Relaxed structures from a DFT study of the bcc Mo(110) / 7.1 O atoms per nm² / bcc W(110) junction

They can include metastable forms and reference structures, such as a clean host or a free molecule. Learned potentials proposed many of the starting structures, and made any amorphous part.

The stack (Mo39O4W40), relaxed in r2SCAN under constraints:
83
Lattice="7.7401 0 0 2.58 7.2975 0 0 0 34" pbc="T T F"
Mo 3.87 0 6.5
Mo 1.29 0.912 6.5
Mo 6.45 1.824 6.5
Mo 3.87 2.737 6.5
Mo 1.29 3.649 6.5
Mo 6.45 4.561 6.5
Mo 3.87 5.473 6.5
Mo 9.03 6.385 6.5
Mo 0 0 8.722
Mo 5.16 0.912 8.722
Mo 2.58 1.824 8.722
Mo 7.74 2.737 8.722
Mo 5.16 3.649 8.722
Mo 2.58 4.561 8.722
Mo 7.74 5.473 8.722
Mo 5.16 6.385 8.722
Mo 6.46 1.808 10.938
Mo 3.851 2.741 10.92
Mo 6.451 4.577 10.921
Mo 3.876 5.466 10.937
Mo 1.293 0.896 10.966
Mo 1.299 3.631 10.959
Mo 9.044 6.376 10.965
Mo 6.463 7.283 10.958
Mo 5.095 1.008 13.096
Mo 7.669 2.822 13.094
Mo 5.141 3.677 13.095
Mo 2.591 1.729 13.216
Mo 2.651 4.453 13.223
Mo 7.827 5.433 13.213
Mo 5.232 6.282 13.224
Mo 2.695 7.133 13.221
O 0.802 1.553 14.359
O 8.592 7.058 14.353
O 6.018 2.434 14.492
Mo 4.149 2.431 15.588
Mo 1.558 3.357 15.578
Mo 6.638 4.192 15.587
Mo 4.093 5.151 15.582
Mo 6.628 6.947 15.573
Mo 1.622 0.455 15.788
Mo 9.338 5.916 15.789
O 7.207 0.743 16.592
W 5.451 0.547 17.805
W 7.979 2.333 17.807
W 2.876 1.423 17.861
W 5.416 3.278 17.85
W 2.861 4.117 17.882
W 8.01 5.055 17.86
W 5.476 5.966 17.883
W 2.924 6.802 17.992
W 1.596 0.487 20.126
W 6.744 1.397 20.102
W 4.17 2.303 20.112
W 1.577 3.213 20.102
W 6.749 4.127 20.113
W 4.179 5.027 20.139
W 9.32 5.949 20.125
W 6.756 6.874 20.103
W 5.463 0.477 22.359
W 2.883 1.389 22.361
W 8.039 2.3 22.359
W 5.464 3.209 22.36
W 2.881 4.122 22.362
W 8.04 5.036 22.361
W 5.464 5.948 22.362
W 2.882 6.861 22.364
W 1.593 0.474 24.61
W 6.753 1.386 24.61
W 4.173 2.299 24.61
W 1.593 3.211 24.61
W 6.753 4.123 24.61
W 4.173 5.035 24.61
W 9.333 5.947 24.61
W 6.753 6.859 24.61
W 5.463 0.474 26.856
W 2.883 1.386 26.856
W 8.043 2.299 26.856
W 5.463 3.211 26.856
W 2.883 4.123 26.856
W 8.043 5.035 26.856
W 5.463 5.947 26.856
W 2.883 6.859 26.856

The stack (Mo40O4W40), relaxed in r2SCAN under constraints:
84
Lattice="7.7401 0 0 2.58 7.2975 0 0 0 34" pbc="T T F"
Mo 3.87 0 6.5
Mo 1.29 0.912 6.5
Mo 6.45 1.824 6.5
Mo 3.87 2.737 6.5
Mo 1.29 3.649 6.5
Mo 6.45 4.561 6.5
Mo 3.87 5.473 6.5
Mo 9.03 6.385 6.5
Mo 0 0 8.722
Mo 5.16 0.912 8.722
Mo 2.58 1.824 8.722
Mo 7.74 2.737 8.722
Mo 5.16 3.649 8.722
Mo 2.58 4.561 8.722
Mo 7.74 5.473 8.722
Mo 5.16 6.385 8.722
Mo 6.469 1.807 10.923
Mo 3.864 2.748 10.916
Mo 9.032 3.659 10.946
Mo 3.879 5.463 10.948
Mo 1.298 0.885 10.953
Mo 6.454 4.571 10.963
Mo 9.055 6.343 10.978
Mo 6.456 7.262 10.958
Mo 5.147 0.849 12.955
Mo 2.547 1.826 13.088
Mo 7.712 2.803 13.119
Mo 5.121 3.715 13.11
Mo 2.734 7.104 13.183
Mo 2.629 4.428 13.3
Mo 7.824 5.341 13.345
Mo 5.254 6.213 13.359
O 0.857 1.468 14.385
O 6.005 2.422 14.411
O 8.829 7.23 14.416
O 3.709 0.834 14.45
Mo 6.527 4.128 15.743
Mo 3.926 5.046 15.729
Mo 1.401 3.222 15.765
Mo 3.865 2.358 15.872
Mo 9.144 5.829 15.899
Mo 1.367 0.35 16.024
Mo 6.509 6.725 15.971
Mo 6.503 1.296 16.072
W 5.24 0.416 18.109
W 2.66 1.346 18.09
W 7.818 2.253 18.096
W 5.228 3.172 18.069
W 2.662 4.067 18.091
W 7.833 4.952 18.086
W 5.261 5.859 18.104
W 2.683 6.772 18.117
W 6.533 1.319 20.348
W 3.957 2.232 20.341
W 1.378 3.146 20.344
W 6.533 4.051 20.344
W 3.95 4.962 20.348
W 1.375 0.407 20.351
W 9.104 5.877 20.354
W 6.525 6.785 20.351
W 5.243 0.405 22.598
W 2.664 1.317 22.593
W 7.826 2.228 22.593
W 5.245 3.139 22.591
W 2.665 4.051 22.59
W 7.824 4.963 22.591
W 5.244 5.877 22.591
W 2.663 6.789 22.592
W 1.374 0.402 24.843
W 6.534 1.314 24.843
W 3.954 2.226 24.843
W 1.374 3.139 24.843
W 6.534 4.051 24.843
W 3.954 4.963 24.843
W 9.114 5.875 24.843
W 6.534 6.787 24.843
W 5.244 0.402 27.089
W 2.664 1.314 27.089
W 7.824 2.226 27.089
W 5.244 3.139 27.089
W 2.664 4.051 27.089
W 7.824 4.963 27.089
W 5.244 5.875 27.089
W 2.664 6.787 27.089

The stack (Mo40O4W40), relaxed in r2SCAN under constraints:
84
Lattice="7.7401 0 0 2.58 7.2975 0 0 0 34" pbc="T T F"
Mo 3.87 0 6.5
Mo 1.29 0.912 6.5
Mo 6.45 1.824 6.5
Mo 3.87 2.737 6.5
Mo 1.29 3.649 6.5
Mo 6.45 4.561 6.5
Mo 3.87 5.473 6.5
Mo 9.03 6.385 6.5
Mo 0 0 8.722
Mo 5.16 0.912 8.722
Mo 2.58 1.824 8.722
Mo 7.74 2.737 8.722
Mo 5.16 3.649 8.722
Mo 2.58 4.561 8.722
Mo 7.74 5.473 8.722
Mo 5.16 6.385 8.722
Mo 1.305 3.606 10.946
Mo 6.478 4.556 10.898
Mo 3.835 5.492 10.935
Mo 9.021 6.412 10.942
Mo 3.857 0.017 10.966
Mo 1.295 0.911 10.966
Mo 6.466 1.789 10.98
Mo 3.889 2.705 10.956
Mo 5.194 3.668 12.933
Mo 2.546 4.566 13.039
Mo 7.75 5.509 13.036
Mo 5.124 6.437 13.127
Mo 7.85 2.617 13.217
Mo 5.16 0.761 13.332
Mo 2.608 7.177 13.313
Mo 2.572 1.727 13.378
O 6.093 2.525 14.329
O 3.65 3.434 14.318
O 7.908 4.242 14.694
O 5.455 5.158 14.689
Mo 1.188 0.489 15.726
Mo 8.966 5.931 15.682
Mo 6.37 6.896 15.717
Mo 3.703 5.043 15.811
Mo 6.415 1.235 15.893
Mo 3.792 2.163 15.978
Mo 1.247 3.098 15.984
Mo 6.345 3.993 16.065
W 5.093 0.357 18.069
W 2.513 1.265 18.095
W 7.691 2.181 18.101
W 5.067 3.11 18.133
W 2.495 4.052 18.091
W 7.655 4.958 18.082
W 5.071 5.871 18.055
W 2.502 6.76 18.062
W 1.216 0.367 20.334
W 6.374 1.277 20.342
W 3.795 2.19 20.338
W 1.221 3.109 20.339
W 6.38 4.021 20.339
W 3.798 4.937 20.333
W 8.962 5.851 20.334
W 6.378 6.754 20.332
W 5.089 0.369 22.578
W 2.509 1.28 22.58
W 7.67 2.194 22.58
W 5.09 3.107 22.585
W 2.511 4.018 22.58
W 7.671 4.931 22.58
W 5.091 5.843 22.578
W 2.509 6.753 22.579
W 1.221 0.368 24.831
W 6.381 1.281 24.831
W 3.801 2.193 24.831
W 1.221 3.105 24.831
W 6.381 4.017 24.831
W 3.801 4.929 24.831
W 8.961 5.842 24.831
W 6.381 6.754 24.831
W 5.091 0.368 27.077
W 2.511 1.281 27.077
W 7.671 2.193 27.077
W 5.091 3.105 27.077
W 2.511 4.017 27.077
W 7.671 4.929 27.077
W 5.091 5.842 27.077
W 2.511 6.754 27.077

The stack (Mo39O4W40), relaxed in r2SCAN under constraints:
83
Lattice="7.7401 0 0 2.58 7.2975 0 0 0 34" pbc="T T F"
Mo 3.87 0 6.5
Mo 1.29 0.912 6.5
Mo 6.45 1.824 6.5
Mo 3.87 2.737 6.5
Mo 1.29 3.649 6.5
Mo 6.45 4.561 6.5
Mo 3.87 5.473 6.5
Mo 9.03 6.385 6.5
Mo 0 0 8.722
Mo 5.16 0.912 8.722
Mo 2.58 1.824 8.722
Mo 7.74 2.737 8.722
Mo 5.16 3.649 8.722
Mo 2.58 4.561 8.722
Mo 7.74 5.473 8.722
Mo 5.16 6.385 8.722
Mo 6.447 1.826 10.908
Mo 6.442 4.56 10.931
Mo 9.029 6.361 10.92
Mo 6.443 7.279 10.941
Mo 1.304 0.886 10.953
Mo 3.869 2.727 10.965
Mo 1.32 3.637 10.968
Mo 3.887 5.438 10.985
Mo 2.562 7.244 13.001
Mo 5.136 0.936 13.118
Mo 7.756 2.806 13.068
Mo 7.757 5.525 13.143
Mo 5.253 3.534 13.248
Mo 2.695 1.703 13.251
Mo 2.751 4.417 13.31
Mo 5.238 6.26 13.258
O 0.614 1.39 14.403
O 8.606 4.221 14.447
O 3.468 6.17 14.464
O 8.649 6.992 14.475
Mo 6.681 1.437 15.717
Mo 4.194 2.376 15.677
Mo 6.776 4.155 15.718
Mo 6.851 6.954 15.692
Mo 1.758 0.453 15.835
Mo 4.324 4.975 15.848
Mo 1.752 3.171 15.922
W 5.56 0.46 17.959
W 2.999 1.355 18.006
W 8.119 2.289 17.961
W 5.565 3.193 17.983
W 2.969 4.116 17.98
W 8.124 5.04 17.963
W 5.576 5.933 17.981
W 2.971 6.865 17.977
W 1.683 0.457 20.212
W 6.846 1.374 20.225
W 4.274 2.285 20.226
W 1.693 3.193 20.228
W 6.858 4.111 20.211
W 4.279 5.019 20.233
W 9.43 5.933 20.219
W 6.855 6.846 20.232
W 5.563 0.458 22.468
W 2.983 1.37 22.468
W 8.143 2.282 22.464
W 5.564 3.195 22.468
W 2.982 4.108 22.471
W 8.145 5.02 22.464
W 5.561 5.932 22.461
W 2.98 6.843 22.466
W 1.692 0.459 24.716
W 6.853 1.371 24.716
W 4.272 2.283 24.716
W 1.692 3.196 24.716
W 6.853 4.108 24.716
W 4.272 5.02 24.716
W 9.433 5.932 24.716
W 6.853 6.844 24.716
W 5.563 0.459 26.962
W 2.982 1.371 26.962
W 8.143 2.283 26.962
W 5.562 3.196 26.962
W 2.982 4.108 26.962
W 8.143 5.02 26.962
W 5.562 5.932 26.962
W 2.982 6.844 26.962

The stack (Mo40O4W40), relaxed in r2SCAN under constraints:
84
Lattice="7.7401 0 0 2.58 7.2975 0 0 0 34" pbc="T T F"
Mo 3.87 0 6.5
Mo 1.29 0.912 6.5
Mo 6.45 1.824 6.5
Mo 3.87 2.737 6.5
Mo 1.29 3.649 6.5
Mo 6.45 4.561 6.5
Mo 3.87 5.473 6.5
Mo 9.03 6.385 6.5
Mo 0 0 8.722
Mo 5.16 0.912 8.722
Mo 2.58 1.824 8.722
Mo 7.74 2.737 8.722
Mo 5.16 3.649 8.722
Mo 2.58 4.561 8.722
Mo 7.74 5.473 8.722
Mo 5.16 6.385 8.722
Mo 1.303 0.876 10.919
Mo 3.894 2.723 10.925
Mo 9.002 3.685 10.921
Mo 3.854 5.507 10.947
Mo 3.863 0.014 10.961
Mo 6.445 1.821 10.968
Mo 6.441 4.579 10.968
Mo 9.036 6.366 10.95
Mo 5.265 0.864 13.144
Mo 2.485 1.908 13.056
Mo 7.856 2.563 13.115
Mo 2.678 4.468 13.112
Mo 5.078 3.812 13.157
Mo 7.614 5.59 13.195
Mo 7.713 0.05 13.286
Mo 5.099 6.373 13.283
O 5.156 2.366 14.534
O 7.245 3.857 14.484
O 9.222 5.274 14.481
O 3.029 1.261 14.835
Mo 1.202 0.928 15.799
Mo 3.877 5.532 15.805
Mo 6.468 1.765 15.926
Mo 3.72 2.881 15.916
Mo 9.025 3.729 15.885
Mo 6.283 4.735 15.968
Mo 8.943 6.564 15.959
Mo 6.476 7.203 15.972
W 7.704 0.049 18.14
W 5.105 0.993 18.137
W 2.519 1.881 18.138
W 7.695 2.788 18.1
W 5.096 3.713 18.127
W 2.522 4.634 18.118
W 5.086 6.469 18.143
W 7.703 5.507 18.152
W 3.816 0.056 20.383
W 1.235 0.978 20.381
W 6.396 1.884 20.378
W 3.814 2.798 20.378
W 8.979 3.707 20.379
W 6.397 4.618 20.378
W 3.815 5.529 20.382
W 8.98 6.448 20.381
W 7.687 0.061 22.623
W 5.107 0.975 22.623
W 2.527 1.884 22.621
W 7.685 2.799 22.624
W 5.106 3.708 22.625
W 2.525 4.622 22.622
W 7.686 5.532 22.624
W 5.107 6.446 22.621
W 3.817 0.06 24.874
W 1.237 0.972 24.874
W 6.397 1.884 24.874
W 3.817 2.797 24.874
W 8.977 3.709 24.874
W 6.397 4.621 24.874
W 3.817 5.533 24.874
W 8.977 6.445 24.874
W 7.687 0.06 27.12
W 5.107 0.972 27.12
W 2.527 1.884 27.12
W 7.687 2.797 27.12
W 5.107 3.709 27.12
W 2.527 4.621 27.12
W 7.687 5.533 27.12
W 5.107 6.445 27.12

The stack (Mo38O4W40), relaxed in r2SCAN under constraints:
82
Lattice="7.7401 0 0 2.58 7.2975 0 0 0 34" pbc="T T F"
Mo 3.87 0 6.5
Mo 1.29 0.912 6.5
Mo 6.45 1.824 6.5
Mo 3.87 2.737 6.5
Mo 1.29 3.649 6.5
Mo 6.45 4.561 6.5
Mo 3.87 5.473 6.5
Mo 9.03 6.385 6.5
Mo 0 0 8.722
Mo 5.16 0.912 8.722
Mo 2.58 1.824 8.722
Mo 7.74 2.737 8.722
Mo 5.16 3.649 8.722
Mo 2.58 4.561 8.722
Mo 7.74 5.473 8.722
Mo 5.16 6.385 8.722
Mo 6.433 1.809 10.938
Mo 3.866 2.719 10.945
Mo 1.305 3.64 10.917
Mo 6.436 4.57 10.917
Mo 3.874 5.49 10.945
Mo 9.048 6.401 10.938
Mo 3.867 0.009 10.97
Mo 1.294 0.904 10.97
Mo 7.708 2.771 13.095
Mo 5.159 3.671 13.125
Mo 2.582 4.539 13.125
Mo 7.773 5.439 13.095
Mo 0.044 0.038 13.197
Mo 5.117 0.875 13.197
Mo 2.506 1.813 13.213
Mo 5.235 6.397 13.213
Mo 6.607 1.973 15.332
Mo 4.055 2.748 15.331
Mo 1.275 3.583 15.347
Mo 6.466 4.627 15.347
Mo 3.687 5.461 15.331
Mo 8.875 6.236 15.331
O 0.225 0.175 15.352
O 4.937 0.737 15.352
O 2.334 1.736 15.361
O 5.407 6.474 15.361
W 0.041 0.03 17.48
W 5.121 0.882 17.48
W 2.522 1.812 17.469
W 5.22 6.398 17.469
W 7.717 2.761 17.591
W 5.16 3.659 17.556
W 2.582 4.551 17.556
W 7.766 5.449 17.592
W 3.869 0.007 19.754
W 1.293 0.906 19.754
W 6.441 1.814 19.772
W 3.87 2.726 19.763
W 1.303 3.642 19.793
W 6.44 4.568 19.793
W 3.873 5.484 19.763
W 9.042 6.396 19.772
W 0.002 0.002 22.011
W 5.16 0.911 22.011
W 2.583 1.82 22.012
W 7.744 2.734 22.012
W 5.16 3.649 22.01
W 2.582 4.561 22.01
W 7.739 5.477 22.012
W 5.159 6.39 22.012
W 3.871 0.001 24.26
W 1.291 0.913 24.26
W 6.451 1.825 24.26
W 3.871 2.737 24.26
W 1.291 3.65 24.26
W 6.451 4.562 24.26
W 3.871 5.474 24.26
W 9.031 6.386 24.26
W 0.001 0.001 26.506
W 5.161 0.913 26.506
W 2.581 1.825 26.506
W 7.741 2.737 26.506
W 5.161 3.65 26.506
W 2.581 4.562 26.506
W 7.741 5.474 26.506
W 5.161 6.386 26.506

The stack (Mo38O4W40), relaxed in r2SCAN under constraints:
82
Lattice="7.7401 0 0 2.58 7.2975 0 0 0 34" pbc="T T F"
Mo 3.87 0 6.5
Mo 1.29 0.912 6.5
Mo 6.45 1.824 6.5
Mo 3.87 2.737 6.5
Mo 1.29 3.649 6.5
Mo 6.45 4.561 6.5
Mo 3.87 5.473 6.5
Mo 9.03 6.385 6.5
Mo 0 0 8.722
Mo 5.16 0.912 8.722
Mo 2.58 1.824 8.722
Mo 7.74 2.737 8.722
Mo 5.16 3.649 8.722
Mo 2.58 4.561 8.722
Mo 7.74 5.473 8.722
Mo 5.16 6.385 8.722
Mo 6.451 1.803 10.937
Mo 3.874 2.719 10.939
Mo 6.451 4.571 10.911
Mo 3.852 5.487 10.929
Mo 1.298 0.904 10.958
Mo 1.294 3.634 10.951
Mo 9.045 6.381 10.977
Mo 6.47 7.289 10.966
Mo 5.111 3.677 13.047
Mo 7.679 2.753 13.088
Mo 5.214 6.308 13.144
Mo 2.589 1.747 13.233
Mo 2.603 4.52 13.199
Mo 7.799 5.453 13.199
Mo 5.196 0.852 13.264
Mo 2.688 7.26 13.252
O 0.897 1.593 14.417
O 5.992 2.478 14.458
Mo 4.065 2.623 15.429
Mo 1.416 3.441 15.406
Mo 6.541 4.348 15.426
Mo 3.908 5.389 15.389
Mo 9.032 6.299 15.397
Mo 6.401 7.13 15.385
O 1.853 0.002 16.348
O 6.985 0.896 16.387
W 5.284 0.71 17.584
W 2.673 1.61 17.564
W 7.786 2.512 17.576
W 2.673 4.317 17.622
W 7.858 5.245 17.619
W 5.245 3.448 17.67
W 2.759 7.013 17.72
W 5.336 6.096 17.758
W 1.422 0.659 19.889
W 6.571 1.565 19.87
W 3.982 2.469 19.874
W 1.407 3.381 19.863
W 6.593 4.287 19.902
W 3.999 5.195 19.919
W 9.159 6.126 19.889
W 6.585 7.043 19.897
W 5.295 0.649 22.133
W 2.713 1.561 22.131
W 7.875 2.468 22.129
W 5.297 3.376 22.132
W 2.711 4.29 22.133
W 7.876 5.205 22.13
W 5.295 6.116 22.135
W 2.714 7.032 22.132
W 1.424 0.643 24.381
W 6.584 1.555 24.381
W 4.004 2.467 24.381
W 1.424 3.379 24.381
W 6.584 4.291 24.381
W 4.004 5.204 24.381
W 9.164 6.116 24.381
W 6.584 7.028 24.381
W 5.294 0.643 26.627
W 2.714 1.555 26.627
W 7.874 2.467 26.627
W 5.294 3.379 26.627
W 2.714 4.291 26.627
W 7.874 5.204 26.627
W 5.294 6.116 26.627
W 2.714 7.028 26.627

The stack (Mo39O4W40), relaxed in r2SCAN under constraints:
83
Lattice="7.7401 0 0 2.58 7.2975 0 0 0 34" pbc="T T F"
Mo 3.87 0 6.5
Mo 1.29 0.912 6.5
Mo 6.45 1.824 6.5
Mo 3.87 2.737 6.5
Mo 1.29 3.649 6.5
Mo 6.45 4.561 6.5
Mo 3.87 5.473 6.5
Mo 9.03 6.385 6.5
Mo 0 0 8.722
Mo 5.16 0.912 8.722
Mo 2.58 1.824 8.722
Mo 7.74 2.737 8.722
Mo 5.16 3.649 8.722
Mo 2.58 4.561 8.722
Mo 7.74 5.473 8.722
Mo 5.16 6.385 8.722
Mo 6.459 1.81 10.939
Mo 3.854 2.736 10.917
Mo 6.46 4.579 10.917
Mo 3.865 5.473 10.936
Mo 1.287 0.888 10.969
Mo 1.295 3.631 10.961
Mo 9.045 6.376 10.978
Mo 6.464 7.285 10.964
Mo 5.13 0.97 13.075
Mo 7.691 2.81 13.092
Mo 5.139 3.694 13.063
Mo 2.576 1.729 13.206
Mo 2.63 4.482 13.182
Mo 7.83 5.443 13.242
Mo 5.243 6.288 13.228
Mo 2.68 7.117 13.287
O 0.761 1.525 14.409
O 6.029 2.463 14.447
O 8.568 7.099 14.486
Mo 4.04 2.605 15.314
Mo 1.539 3.26 15.62
Mo 6.686 4.165 15.601
Mo 4.112 5.145 15.577
Mo 6.691 6.853 15.631
Mo 1.696 0.429 15.803
Mo 9.398 5.845 15.818
O 4.831 1.367 16.638
W 2.976 1.344 17.879
W 8.118 2.245 17.922
W 5.54 3.137 17.874
W 2.957 4.053 17.904
W 8.091 4.953 17.904
W 5.538 5.845 17.916
W 2.98 6.793 17.946
W 5.636 0.299 18.106
W 1.679 3.121 20.144
W 1.699 0.387 20.168
W 6.856 1.298 20.19
W 4.263 2.218 20.168
W 6.831 4.034 20.161
W 4.265 4.939 20.164
W 9.443 5.824 20.211
W 6.844 6.77 20.172
W 5.561 0.38 22.421
W 2.978 1.294 22.412
W 8.142 2.208 22.416
W 5.559 3.117 22.414
W 2.983 4.021 22.419
W 8.138 4.94 22.414
W 5.554 5.852 22.421
W 2.979 6.763 22.42
W 1.689 0.379 24.668
W 6.849 1.291 24.668
W 4.269 2.203 24.668
W 1.689 3.115 24.668
W 6.849 4.028 24.668
W 4.269 4.94 24.668
W 9.429 5.852 24.668
W 6.849 6.764 24.668
W 5.559 0.379 26.914
W 2.979 1.291 26.914
W 8.139 2.203 26.914
W 5.559 3.115 26.914
W 2.979 4.028 26.914
W 8.139 4.94 26.914
W 5.559 5.852 26.914
W 2.979 6.764 26.914

The stack (Mo39O4W40), relaxed in r2SCAN under constraints:
83
Lattice="7.7401 0 0 2.58 7.2975 0 0 0 34" pbc="T T F"
Mo 3.87 0 6.5
Mo 1.29 0.912 6.5
Mo 6.45 1.824 6.5
Mo 3.87 2.737 6.5
Mo 1.29 3.649 6.5
Mo 6.45 4.561 6.5
Mo 3.87 5.473 6.5
Mo 9.03 6.385 6.5
Mo 0 0 8.722
Mo 5.16 0.912 8.722
Mo 2.58 1.824 8.722
Mo 7.74 2.737 8.722
Mo 5.16 3.649 8.722
Mo 2.58 4.561 8.722
Mo 7.74 5.473 8.722
Mo 5.16 6.385 8.722
Mo 3.87 2.721 10.932
Mo 1.287 3.625 10.941
Mo 6.456 4.544 10.95
Mo 3.852 5.502 10.909
Mo 9.037 6.401 10.922
Mo 1.314 0.905 10.984
Mo 6.46 1.819 10.961
Mo 6.466 7.294 10.97
Mo 5.042 3.69 13.03
Mo 2.519 4.582 13.058
Mo 5.242 0.808 13.198
Mo 7.772 5.452 13.175
Mo 5.229 6.349 13.207
Mo 2.621 7.257 13.187
Mo 2.642 1.757 13.26
Mo 7.781 2.679 13.275
O 6.054 2.742 14.444
O 3.411 3.368 14.484
Mo 3.841 5.337 15.277
Mo 1.409 0.644 15.521
Mo 6.796 4.422 15.492
Mo 9.164 6.142 15.518
Mo 6.571 7.171 15.459
Mo 1.569 3.327 15.586
Mo 6.651 1.401 15.76
O 4.622 1.667 16.543
O 4.998 4.319 16.504
W 5.428 5.96 17.747
W 2.843 1.438 17.775
W 8.01 2.328 17.837
W 8.027 5.05 17.846
W 2.865 6.877 17.846
W 2.778 4.183 17.857
W 5.457 0.395 17.968
W 5.444 3.096 17.982
W 1.586 0.466 20.073
W 6.757 1.35 20.139
W 4.145 2.274 20.119
W 1.582 3.201 20.09
W 6.732 4.105 20.105
W 4.16 5.024 20.081
W 9.33 5.929 20.126
W 6.72 6.838 20.106
W 2.87 4.098 22.346
W 8.029 5.012 22.349
W 5.446 5.923 22.345
W 2.875 6.83 22.346
W 5.448 0.45 22.356
W 2.862 1.362 22.351
W 8.033 2.275 22.353
W 5.446 3.185 22.351
W 1.581 0.449 24.601
W 6.741 1.361 24.601
W 4.161 2.273 24.601
W 1.581 3.185 24.601
W 6.741 4.097 24.601
W 4.161 5.01 24.601
W 9.321 5.922 24.601
W 6.741 6.834 24.601
W 5.451 0.449 26.847
W 2.871 1.361 26.847
W 8.031 2.273 26.847
W 5.451 3.185 26.847
W 2.871 4.097 26.847
W 8.031 5.01 26.847
W 5.451 5.922 26.847
W 2.871 6.834 26.847

The stack (Mo39O4W40), relaxed in r2SCAN under constraints:
83
Lattice="7.7401 0 0 2.58 7.2975 0 0 0 34" pbc="T T F"
Mo 3.87 0 6.5
Mo 1.29 0.912 6.5
Mo 6.45 1.824 6.5
Mo 3.87 2.737 6.5
Mo 1.29 3.649 6.5
Mo 6.45 4.561 6.5
Mo 3.87 5.473 6.5
Mo 9.03 6.385 6.5
Mo 0 0 8.722
Mo 5.16 0.912 8.722
Mo 2.58 1.824 8.722
Mo 7.74 2.737 8.722
Mo 5.16 3.649 8.722
Mo 2.58 4.561 8.722
Mo 7.74 5.473 8.722
Mo 5.16 6.385 8.722
Mo 3.877 2.728 10.938
Mo 9.009 3.651 10.93
Mo 6.47 4.543 10.95
Mo 3.853 5.51 10.912
Mo 1.3 0.906 10.962
Mo 6.447 1.8 10.956
Mo 9.031 6.385 10.953
Mo 6.459 7.292 10.973
Mo 5.124 3.768 13.016
Mo 2.542 1.896 13.083
Mo 2.57 4.54 13.142
Mo 7.749 2.664 13.215
Mo 7.767 5.486 13.187
Mo 5.208 6.295 13.185
Mo 2.63 7.255 13.212
Mo 5.173 0.819 13.273
O 5.877 2.557 14.413
O 3.549 1.197 14.67
Mo 1.283 3.606 15.289
Mo 3.967 5.403 15.331
Mo 1.522 0.677 15.5
Mo 6.604 4.335 15.638
Mo 9.226 6.169 15.555
Mo 6.821 1.457 15.787
Mo 6.748 6.948 15.778
O 4.473 3.744 16.376
O 2.233 2.515 16.675
W 2.976 4.217 17.82
W 5.546 0.52 17.945
W 8.114 2.382 17.89
W 8.092 5.108 17.891
W 5.515 6.045 17.924
W 2.946 6.889 17.889
W 5.573 3.213 17.981
W 2.998 1.319 18.078
W 4.243 5.076 20.143
W 1.662 0.519 20.171
W 6.851 1.427 20.177
W 4.259 2.338 20.174
W 1.677 3.267 20.154
W 6.838 4.164 20.165
W 9.42 5.983 20.155
W 6.848 6.868 20.203
W 5.548 0.511 22.416
W 2.966 1.423 22.417
W 8.128 2.337 22.413
W 5.548 3.251 22.414
W 2.969 4.16 22.405
W 8.133 5.068 22.416
W 5.544 5.985 22.412
W 2.962 6.892 22.415
W 1.678 0.51 24.664
W 6.838 1.422 24.664
W 4.258 2.335 24.664
W 1.678 3.247 24.664
W 6.838 4.159 24.664
W 4.258 5.071 24.664
W 9.418 5.983 24.664
W 6.838 6.895 24.664
W 5.548 0.51 26.91
W 2.968 1.422 26.91
W 8.128 2.335 26.91
W 5.548 3.247 26.91
W 2.968 4.159 26.91
W 8.128 5.071 26.91
W 5.548 5.983 26.91
W 2.968 6.895 26.91

The stack (Mo39O4W40), relaxed in r2SCAN under constraints:
83
Lattice="7.7401 0 0 2.58 7.2975 0 0 0 34" pbc="T T F"
Mo 3.87 0 6.5
Mo 1.29 0.912 6.5
Mo 6.45 1.824 6.5
Mo 3.87 2.737 6.5
Mo 1.29 3.649 6.5
Mo 6.45 4.561 6.5
Mo 3.87 5.473 6.5
Mo 9.03 6.385 6.5
Mo 0 0 8.722
Mo 5.16 0.912 8.722
Mo 2.58 1.824 8.722
Mo 7.74 2.737 8.722
Mo 5.16 3.649 8.722
Mo 2.58 4.561 8.722
Mo 7.74 5.473 8.722
Mo 5.16 6.385 8.722
Mo 1.287 0.943 10.941
Mo 6.46 4.551 10.949
Mo 3.885 5.448 10.912
Mo 9.021 6.405 10.943
Mo 3.868 0.018 10.963
Mo 6.431 1.85 10.957
Mo 3.865 2.722 10.959
Mo 9.004 3.662 10.969
Mo 0.097 0.056 12.938
Mo 2.565 4.444 13.078
Mo 5.217 6.337 13.072
Mo 5.072 0.982 13.25
Mo 2.508 1.866 13.233
Mo 7.683 5.51 13.236
Mo 7.6 2.835 13.275
Mo 5.096 3.76 13.258
O 1.602 0.126 14.434
O 6.837 0.999 14.404
O 9.626 5.655 14.552
Mo 3.821 3.159 15.621
Mo 8.848 3.937 15.6
Mo 6.294 4.919 15.626
Mo 3.503 0.325 15.666
Mo 3.716 5.794 15.702
O 2.118 2.078 15.825
Mo 6.222 2.304 15.794
Mo 8.622 6.88 15.795
W 7.455 0.376 17.934
W 4.847 1.31 17.926
W 2.256 2.201 17.855
W 4.868 4.029 17.936
W 2.307 4.942 17.904
W 7.455 5.848 17.91
W 4.862 6.739 17.924
W 7.435 3.119 17.953
W 3.574 0.392 20.161
W 1.006 1.297 20.163
W 6.154 2.214 20.176
W 3.575 3.123 20.162
W 8.747 4.032 20.16
W 6.163 4.955 20.167
W 3.581 5.853 20.17
W 8.744 6.777 20.152
W 7.447 0.384 22.403
W 4.867 1.296 22.404
W 2.284 2.208 22.407
W 7.45 3.122 22.405
W 4.866 4.033 22.406
W 2.285 4.948 22.403
W 7.447 5.858 22.405
W 4.867 6.771 22.409
W 3.579 0.387 24.656
W 0.999 1.299 24.656
W 6.159 2.211 24.656
W 3.579 3.124 24.656
W 8.739 4.036 24.656
W 6.159 4.948 24.656
W 3.579 5.86 24.656
W 8.739 6.772 24.656
W 7.449 0.387 26.902
W 4.869 1.299 26.902
W 2.289 2.211 26.902
W 7.449 3.124 26.902
W 4.869 4.036 26.902
W 2.289 4.948 26.902
W 7.449 5.86 26.902
W 4.869 6.772 26.902
